Relaxed surfaces of WO6Mo (P-6)

Miller indices refer to the conventional cell with roughly a = 10.6 Å, c = 3.7 Å. A slab's termination, or an adsorbate's site, needn't be the most stable one. Unless it was free, the lattice is the bulk crystal's, which may come from another functional.

A (10-10) slab (6 Mo, 36 O and 6 W atoms), relaxed in r2SCAN+U with the first 28 atoms held:
48
Lattice="3.7161 0 0 0 10.7093 0 0 0 33.9741" pbc="T T F"
O 0 1.128 12.016
O 0 3.764 12.588
O 1.858 6.668 12.624
O 0 9.184 12.704
W 0 2.258 13.358
O 1.858 2.224 13.967
Mo 1.858 6.633 14.289
O 0 7.183 14.646
O 1.858 8.869 14.632
O 0 0.397 14.659
O 1.858 4.959 14.679
W 0 9.38 14.965
O 0 3.079 15.421
Mo 1.858 3.045 16.075
O 1.858 6.885 16.645
O 0 9.293 16.655
O 1.858 1.585 16.877
O 1.858 4.22 17.33
Mo 1.858 6.386 18.289
O 0 5.802 18.587
O 1.858 7.81 19.152
O 0 3.007 19.41
O 1.858 4.971 20.054
W 0 4.427 20.33
O 0 6.483 21.291
O 1.858 1.314 21.898
O 0 9.119 21.863
O 0 3.829 21.979
O 1.858 1.152 7.402
Mo 1.858 1.069 9.074
O 0 0.427 9.375
O 1.858 2.648 9.625
O 0 8.31 10.147
O 1.858 10.28 10.747
W 0 9.745 11.039
W 0 7.618 22.638
O 1.858 7.563 23.21
Mo 1.858 1.332 23.552
O 0 5.742 23.938
O 0 1.836 24.013
O 1.858 3.479 23.99
O 1.858 10.415 24.069
W 0 4.038 24.291
O 0 8.404 24.693
Mo 1.858 8.328 25.406
O 0 3.988 25.978
O 1.858 6.822 26.14
O 1.858 9.421 26.679

A (21-31) slab (15 Mo, 90 O and 15 W atoms), relaxed in r2SCAN+U with the first 71 atoms held:
120
Lattice="11.3358 0 0 2.6223 12.7692 0 0 0 30.7485" pbc="T T F"
O 2.841 0.751 11.63
O 7.988 0.439 11.675
O 4.216 7.068 11.724
O 6.749 8.225 11.839
O 4.729 10.153 11.757
Mo 9.265 12.261 11.929
O 7.218 11.076 12.073
Mo 10.716 6.997 12.188
O 12.829 7.751 12.485
O 12.62 10.522 12.47
O 2.399 5.215 12.61
Mo 6.108 9.9 12.656
O 5.481 0.783 12.861
O 4.087 2.868 12.929
W 5.973 6.542 13.061
O 9.736 11.178 13.179
O 10.75 5.796 13.341
O 10.627 8.587 13.349
O 4.906 5.313 13.714
W 12.702 9.314 13.652
W 2.964 4.152 13.885
O 7.397 6.323 13.949
O 5.333 8.184 13.909
O 7.917 9.317 14.071
O 6.77 2.852 14.225
O 1.622 3.164 14.179
O 2.998 9.481 14.274
O 3.511 12.566 14.307
O 5.531 10.638 14.389
Mo 5.424 1.905 14.479
O 3.378 0.719 14.623
Mo 9.498 9.411 14.738
O 8.78 0.166 15.02
O 11.61 10.164 15.035
O 12.517 7.628 15.16
Mo 4.89 12.313 15.206
O 4.263 3.196 15.411
O 2.869 5.281 15.479
W 4.755 8.956 15.611
O 5.895 0.822 15.729
O 9.531 8.209 15.891
O 9.408 11 15.899
W 11.484 11.727 16.202
O 3.688 7.726 16.264
W 1.746 6.565 16.435
O 6.178 8.736 16.499
O 4.114 10.597 16.459
O 6.698 11.73 16.621
O 11.74 5.577 16.729
O 5.551 5.266 16.775
O 13.115 11.894 16.824
O 1.691 0.282 16.939
O 11.006 2.21 16.857
Mo 4.206 4.318 17.029
O 2.159 3.133 17.173
Mo 8.28 11.824 17.288
O 7.561 2.579 17.57
O 10.392 12.577 17.585
O 11.299 10.041 17.709
Mo 1.049 1.957 17.756
O 3.045 5.609 17.961
O 1.651 7.694 18.029
W 3.537 11.369 18.161
O 4.677 3.236 18.279
O 5.568 0.644 18.449
O 8.313 10.623 18.441
W 7.643 1.371 18.752
O 2.47 10.139 18.814
O 0.274 0.241 19.009
W 11.863 8.978 18.985
O 4.96 11.149 19.049
O 2.841 3.894 7.24
O 10.425 4.939 8.456
O 5.071 4.303 8.749
W 3.195 3.947 8.886
O 7.22 5.981 9.076
O 5.603 8.213 9.295
O 7.811 3.399 9.444
O 8.238 8.686 9.411
O 1.407 3.55 9.555
O 3.649 2.297 9.67
O 2.925 5.619 9.702
W 6.52 4.367 9.945
Mo 11.25 4.592 9.877
Mo 7.036 7.623 9.947
O 2.496 8.3 10.03
O 5.408 0.255 10.541
O 11.832 6.258 10.742
O 10.189 3.815 10.922
O 5.656 3.127 11.006
W 2.611 6.953 11.041
W 4.305 1.569 11.28
O 6.525 5.702 11.412
O 9.205 6.945 11.405
O 2.977 1.461 19.076
O 10.613 7.838 19.069
O 4.532 7.707 19.327
O 9.323 1.612 19.372
O 11.801 2.832 19.388
O 9.413 4.875 19.457
Mo 3.105 6.863 19.539
Mo 4.587 1.744 19.705
O 6.522 2.2 19.989
Mo 10.773 4.259 20.205
O 10.38 12.441 20.267
O 1.902 8.086 20.479
O 11.328 9.92 20.54
W 11.011 1.269 20.685
O 11.767 5.541 20.668
O 3.446 5.66 20.664
O 4.332 1.544 21.334
O 1.15 1.054 21.485
O 10.44 2.92 21.49
W 11.231 11.523 21.541
O 9.943 0.174 21.636
Mo 12.969 8.751 22.336
O 12.79 10.578 22.453
O 10.118 11.459 22.81
O 11.631 7.99 23.02
O 2.996 8.265 23.196

A (10-11) slab (18 Mo, 108 O and 18 W atoms), relaxed in r2SCAN+U with the first 50 atoms held:
144
Lattice="11.3358 0 0 1.2182 18.8784 0 0 0 25.0886" pbc="T T F"
O 10.424 1.002 10.82
O 5.365 10.441 10.82
O 6.366 5.935 11.319
O 11.622 6.736 11.313
O 1.307 15.374 11.319
O 6.564 16.176 11.313
Mo 9.079 0.241 11.439
Mo 4.02 9.68 11.439
O 7.742 2.061 11.566
O 0.934 3.912 11.619
O 4.491 8.033 11.584
O 2.683 11.5 11.566
O 7.211 13.351 11.619
O 10.768 17.473 11.584
W 10.846 4.76 11.961
W 5.787 14.199 11.961
Mo 4.253 5.734 12.103
Mo 10.53 15.173 12.103
O 9.089 6.151 12.318
O 1.974 8.869 12.315
O 4.03 15.59 12.318
O 8.251 18.308 12.315
O 4.287 4.096 12.401
O 10.564 13.535 12.401
O 7.376 8.223 12.531
O 2.317 17.663 12.531
O 9.779 3.51 12.574
O 2.672 6.22 12.57
O 4.721 12.949 12.574
O 8.949 15.659 12.57
W 7.457 6.558 12.817
W 2.398 15.997 12.817
Mo 0.863 7.708 12.927
Mo 7.14 17.147 12.927
O 10.82 8.585 13.248
O 5.762 18.024 13.248
O 9.136 0.895 13.296
O 7.272 4.348 13.301
O 4.077 10.335 13.296
O 2.213 13.787 13.301
W 7.837 2.691 13.415
W 2.778 12.131 13.415
O 11.424 5.687 13.583
O 5.382 6.378 13.584
O 6.365 15.126 13.583
O 11.659 15.817 13.584
O 6.495 1.874 14.044
O 1.436 11.313 14.044
O 0.307 1.655 14.269
O 6.584 11.094 14.269
O 8.446 18.741 6.305
O 8.814 15.182 6.524
O 2.767 8.712 6.913
O 4.315 13.321 6.868
O 9.898 4.042 7.095
O 4.891 5.24 7.865
O 1.913 11.152 7.946
O 11.164 14.895 7.934
O 5.251 15.551 7.985
Mo 8.313 18.718 7.97
O 1.869 5.424 8.065
Mo 9.346 15.515 8.078
O 6.514 1.587 8.163
O 9.842 6.562 8.249
O 9.62 17.32 8.2
Mo 2.028 9.37 8.261
W 4.116 14.039 8.386
W 9.217 4.584 8.549
O 7.547 5.48 8.456
O 2.527 14.916 8.499
O 6.897 17.729 8.518
Mo 3.28 4.697 8.648
O 3.044 3.041 8.691
O 0.713 8.1 8.682
O 5.912 7.528 9.078
O 7.907 15.262 9.057
O 12.391 17.099 9.129
O 8.535 3.137 9.265
W 5.989 5.862 9.362
O 3.561 12.551 9.351
W 12.219 15.446 9.419
Mo 5.929 16.384 9.52
Mo 10.724 7.233 9.646
O 3.18 9.413 9.617
O 7.913 0.417 9.777
O 5.995 3.775 9.87
W 1.826 11.799 9.908
O 0.855 13.225 9.882
O 4.631 17.359 9.867
W 6.616 2.096 10.035
O 0.713 10.451 9.975
O 10.338 5.099 10.055
O 4.027 5.675 10.144
O 5.219 14.505 10.066
O 9.672 8.384 10.208
O 10.43 15.305 10.158
O 5.258 1.252 10.587
O 7.552 6.666 14.7
O 1.466 7.413 14.68
O 7.755 16.872 14.662
O 2.523 16.012 14.754
Mo 10.302 0.837 14.879
O 3.881 12.101 14.928
O 8.933 2.655 15.024
Mo 5.196 10.556 15.011
O 5.359 8.754 15.078
O 11.995 18.073 15.065
O 8.412 14.182 15.151
O 2.073 4.824 15.335
W 0.737 5.848 15.523
W 6.961 15.012 15.479
O 5.088 16.148 15.525
Mo 5.637 6.723 15.58
Mo 11.922 15.679 15.577
O 9.386 18.792 15.638
O 10.112 6.731 15.689
O 11.827 14.024 15.672
O 5.537 5.074 15.838
O 5.977 13.703 16.223
O 10.28 16.214 16.251
O 11.086 4.347 16.412
O 8.354 4.65 16.525
O 2.52 9.466 16.52
O 4.079 7.061 16.57
W 3.65 16.165 16.566
Mo 8.889 17.403 16.572
O 10.372 1.52 16.671
W 8.623 6.443 16.662
O 5.363 11.117 16.732
W 9.708 3.255 16.821
O 6.868 7.215 16.897
O 7.486 16.088 16.923
O 1.638 16.094 16.958
O 1.178 6.743 17.096
Mo 2.637 7.983 17.313
O 3.984 14.686 17.537
O 3.902 17.538 17.528
W 4.647 12.782 17.563
O 3.067 12.19 17.821
O 9.02 17.959 18.141
O 9.185 6.697 18.239
O 9.457 3.241 18.491
O 2.909 8.291 18.936
O 5.424 12.733 19.068

A (30-31) slab (15 Mo, 90 O and 15 W atoms), relaxed in r2SCAN+U with the first 72 atoms held:
120
Lattice="10.7093 0 0 5.3547 14.5018 0 0 0 30.1962" pbc="T T F"
Mo 2.31 3.279 11.686
O 13.608 12.956 11.675
O 4.957 5.613 11.785
O 8.881 5.621 11.775
W 6.684 5.417 12.021
O 9.179 2.915 12.123
O 4.226 10.16 12.13
O 3.769 2.766 12.302
O 10.262 0.244 12.428
O 2.276 5.126 12.371
O 3.131 7.484 12.442
O 5.738 12.379 12.368
O 1.135 2.477 12.65
O 12.3 9.794 12.57
Mo 9.431 7.278 12.689
O 6.88 9.72 12.659
O 11.105 7.028 12.989
O 7.195 7.059 12.953
O 7.703 14.22 13.061
W 13.806 9.302 13.162
O 6.771 4.336 13.32
Mo 9.678 1.863 13.388
O 9.396 11.2 13.786
W 6.282 13.631 13.768
O 8.254 1.311 14.051
Mo 2.31 6.136 14.062
O 4.957 8.47 14.161
O 8.881 8.478 14.152
W 6.684 8.274 14.397
O 9.179 5.771 14.5
O 14.936 13.017 14.507
O 0.384 0.734 14.744
O 3.769 5.623 14.679
O 12.985 7.983 14.747
O 10.262 3.101 14.805
O 13.84 10.341 14.818
O 12.3 12.651 14.947
O 11.844 5.333 15.026
O 6.88 12.577 15.036
Mo 9.431 10.135 15.065
O 7.195 9.915 15.329
O 2.348 2.575 15.437
O 11.105 9.885 15.366
W 13.806 12.158 15.539
O 6.771 7.193 15.696
Mo 9.678 4.72 15.764
W 0.928 1.986 16.145
O 9.396 14.056 16.162
O 8.254 4.168 16.428
Mo 13.019 8.992 16.439
O 4.957 11.327 16.538
O 8.881 11.335 16.528
W 6.684 11.131 16.774
O 9.581 1.372 16.883
O 9.179 8.628 16.876
O 11.093 3.591 17.121
O 3.769 8.48 17.055
O 12.985 10.839 17.124
O 10.262 5.958 17.182
O 13.84 13.197 17.195
O 6.945 1.006 17.323
O 1.526 0.932 17.412
O 11.844 8.19 17.403
Mo 9.431 12.992 17.442
O 11.105 12.742 17.742
O 7.195 12.772 17.706
O 2.348 5.431 17.814
W 8.452 0.513 17.915
Mo 9.678 7.576 18.141
O 6.771 10.05 18.073
O 4.041 2.411 18.539
W 11.637 4.843 18.521
O 5.724 11.264 7.185
O 6.488 7.625 7.701
O 13.845 11.741 7.886
Mo 4.566 11.004 8.38
O 4.294 9.206 8.633
O 9.172 5.039 8.883
W 5.796 7.965 9.202
O 4.216 6.877 9.552
O 9.444 0.04 9.81
O 6.442 9.631 9.895
O 5.124 11.909 10.054
O 2.893 4.418 10.184
O 12.304 6.846 10.237
Mo 9.214 4.365 10.405
O 6.716 6.955 10.35
O 10.883 3.799 10.491
O 7.287 4.178 10.672
W 3.063 6.204 10.78
O 7.96 11.602 11.014
Mo 15.072 13.438 11.059
O 9.404 8.329 11.399
W 6.5 10.829 11.354
Mo 13.034 11.773 18.856
O 8.893 14.037 18.952
O 15.654 14.244 18.991
O 8.355 7.49 19.13
W 6.686 13.982 19.227
O 10.958 6.411 19.301
O 14.498 11.17 19.4
O 8.485 1.68 19.453
O 10.352 3.612 19.555
O 13.083 13.593 19.594
O 11.863 10.913 19.72
Mo 3.979 1.31 19.805
O 2.008 4.32 20.049
O 1.921 1.014 20.098
O 5.565 0.868 20.18
O 6.738 12.821 20.462
W 9.481 2.555 20.78
O 3.614 2.353 21.448
O 8.368 3.572 21.534
Mo 13.581 13.969 21.456
W 2.118 3.399 21.608
O 9.405 0.894 21.75
O 11.156 2.757 21.89
O 14.316 12.575 22.025
O 12.219 14.172 22.415
O 2.427 4.501 22.851

A (11-20) slab (6 Mo, 36 O and 6 W atoms), relaxed in r2SCAN+U with the first 28 atoms held:
48
Lattice="3.7161 0 0 0 18.5491 0 0 0 30.0648" pbc="T T F"
O 1.858 10.019 11.974
W 0 10.295 12.518
O 1.858 7.295 12.725
W 0 14.205 12.92
O 0 15.895 13.006
O 0 11.944 13.116
O 0 2.554 13.181
O 1.858 13.872 13.43
O 0 5.386 13.866
Mo 1.858 6.041 13.9
O 0 9.375 13.938
O 1.858 18.392 14.489
W 0 3.324 14.687
O 1.858 3.933 14.721
O 0 13.886 15.116
O 1.858 6.842 15.359
O 1.858 15.884 15.415
O 1.858 11.864 15.631
Mo 1.858 13.529 15.666
O 0 1.981 15.816
Mo 1.858 17.529 15.913
O 0 4.624 16.547
O 0 17.827 16.497
O 1.858 0.745 17.328
O 1.858 13.919 17.34
W 0 1.02 17.872
W 0 4.931 18.275
O 0 6.62 18.361
O 1.858 16.256 7.211
O 0 11.802 7.808
O 0 14.642 8.552
Mo 1.858 15.344 8.616
O 1.858 9.18 8.994
W 0 12.599 9.297
O 1.858 13.216 9.307
O 1.858 16.434 9.886
O 1.858 6.711 10.003
Mo 1.858 8.337 10.439
O 0 11.29 10.464
O 0 8.612 11.093
O 0 13.913 11.19
O 0 2.66 18.484
O 1.858 4.606 18.791
O 0 0.085 19.28
O 0 4.577 20.423
Mo 1.858 4.167 21.004
O 1.858 2.518 21.281
O 1.858 4.897 22.509

A (11-21) slab (12 Mo, 72 O and 12 W atoms), relaxed in r2SCAN+U with the first 36 atoms held:
96
Lattice="11.3358 0 0 -3.8405 10.6654 0 0 0 26.789" pbc="T T F"
O 1.804 2.295 11.429
O 9.685 4.491 11.561
W 6.129 10.496 11.831
O 7.003 5.734 11.925
O 3.419 0.231 11.957
W 6.581 1.809 12.061
O 5.157 2.722 12.11
O 2.766 8.439 12.08
Mo 1.387 9.372 12.1
O 8.338 0.377 12.172
Mo 1.838 0.841 12.241
O 0.814 5.6 12.209
O -1.827 6.768 12.6
O 6.211 9.013 12.641
O -0.275 0.905 13.048
W -0.528 5.03 13.068
O 0.277 8.472 13.054
O 5.804 0.149 13.313
O -2.241 9.499 13.476
O 0.037 3.499 13.712
O 7.221 2.141 13.878
O 1.927 1.487 14.1
O 8.866 4.527 14.129
Mo -1.769 7.988 14.146
O 3.023 4.028 14.482
O -0.432 6.224 14.614
W -0.148 1.564 14.884
O 4.637 1.964 15.01
O 8.221 7.468 14.978
W 7.799 3.542 15.114
O 3.984 10.172 15.133
Mo 6.446 0.44 15.153
O 9.556 2.111 15.225
O 6.376 4.456 15.163
Mo 3.056 2.575 15.294
O 2.032 7.333 15.262
O 7.682 2.305 5.659
O -0.852 6.926 7.135
O 4.325 7.64 7.245
Mo 7.25 2.367 7.283
O 6.142 3.614 7.487
O 6.523 0.716 7.852
O 1.041 8.907 7.965
O 6.696 8.822 8.051
O 8.74 2.607 8.391
O 0.365 0.585 8.454
Mo -0.489 7.859 8.473
O -1.832 9.142 8.623
W 4.874 8.317 8.729
O 4.1 0.689 8.908
W 1.631 10.353 9.019
Mo 7.814 9.741 9.15
O -0.285 3.884 9.198
O 3.435 9.304 9.256
O 8.391 4.994 9.608
O -0.668 6.831 9.832
O 5.02 6.969 9.782
W 9.614 3.333 9.896
O 5.997 9.833 10.077
O 7.981 7.751 10.332
O 0.779 9.111 10.393
O 10.119 1.843 10.741
O 6.025 0.429 10.844
Mo 8.331 6.165 10.992
O 7.613 2.795 11.075
O -3.119 10.441 11.071
O -0.037 0.129 15.778
O -0.681 8.457 15.765
W 0.657 6.821 16.093
O 0.985 2.692 16.247
O 7 1.89 16.364
O 1.804 10.181 16.56
O 2.785 0.444 16.652
O 1.234 5.322 16.893
O 8.334 3.797 17.038
O 3.273 3.291 17.129
O -1.308 6.045 17.251
Mo -0.908 9.542 17.354
O 0.741 8.117 17.62
O 4.486 6.109 17.677
O 9.239 0.946 17.847
W 1.308 3.41 18.008
O -2.369 9.103 18.016
Mo 7.885 1.872 18.126
Mo 4.104 4.593 18.269
W 9.364 4.826 18.307
W 1.855 9.658 18.409
O -0.345 3.947 18.693
O 6.622 0.636 18.775
O 1.434 1.957 18.86
O 5.472 3.944 19.028
O 0.175 10.07 18.991
O 2.45 4.481 19.162
O 8.419 3.024 19.335
O 2.839 8.599 19.303
O 8.671 5.73 19.56
